Relaxed surfaces of Y2SnSb (R-3m)

Miller indices refer to the conventional cell with roughly a = 4.4 Å, c = 21.6 Å. A slab's termination, or an adsorbate's site, needn't be the most stable one. Unless it was free, the lattice is the bulk crystal's, which may come from another functional.

A (10-17) slab (12 Sb, 12 Sn and 24 Y atoms), relaxed in r2SCAN with the first 18 atoms held:
48
Lattice="4.2665 0 0 0 22.9969 0 0 0 29.969" pbc="T T F"
Sn 0 5.541 12.54
Sn 2.133 17.039 12.54
Y 2.133 3.314 13.201
Y 0 14.813 13.201
Sb 0 1.177 13.762
Sb 2.133 12.675 13.762
Y 0 10.538 14.323
Y 2.133 22.036 14.323
Sn 2.133 8.311 14.984
Sn 0 19.81 14.984
Y 0 6.085 15.646
Y 2.133 17.583 15.646
Sb 2.133 3.947 16.207
Sb 0 15.446 16.207
Y 0 1.81 16.768
Y 2.133 13.308 16.768
Sn 0 11.081 17.429
Sn 2.133 22.58 17.429
Sn 0 0.88 7.822
Y 2.133 21.013 8.517
Sb 2.133 6.499 8.742
Y 0 8.45 8.674
Sb 0 18.804 8.664
Sn 2.133 2.124 9.484
Y 2.133 16.649 9.486
Y 0 4.434 9.638
Sn 0 14.349 9.924
Y 2.133 12.233 10.797
Y 0 0.319 10.964
Sb 0 9.936 11.181
Sb 2.133 21.26 11.434
Y 2.133 7.691 11.936
Y 0 19.157 11.887
Y 0 20.43 18.032
Y 2.133 8.964 18.082
Sb 0 6.86 18.535
Sb 2.133 18.184 18.788
Y 2.133 4.805 19.005
Y 0 15.887 19.172
Sn 2.133 13.772 20.045
Y 2.133 0.69 20.331
Sn 0 2.999 20.485
Y 0 11.472 20.483
Sb 0 21.622 21.227
Sb 2.133 9.317 21.305
Y 2.133 19.671 21.295
Y 0 7.108 21.452
Sn 2.133 4.244 22.147
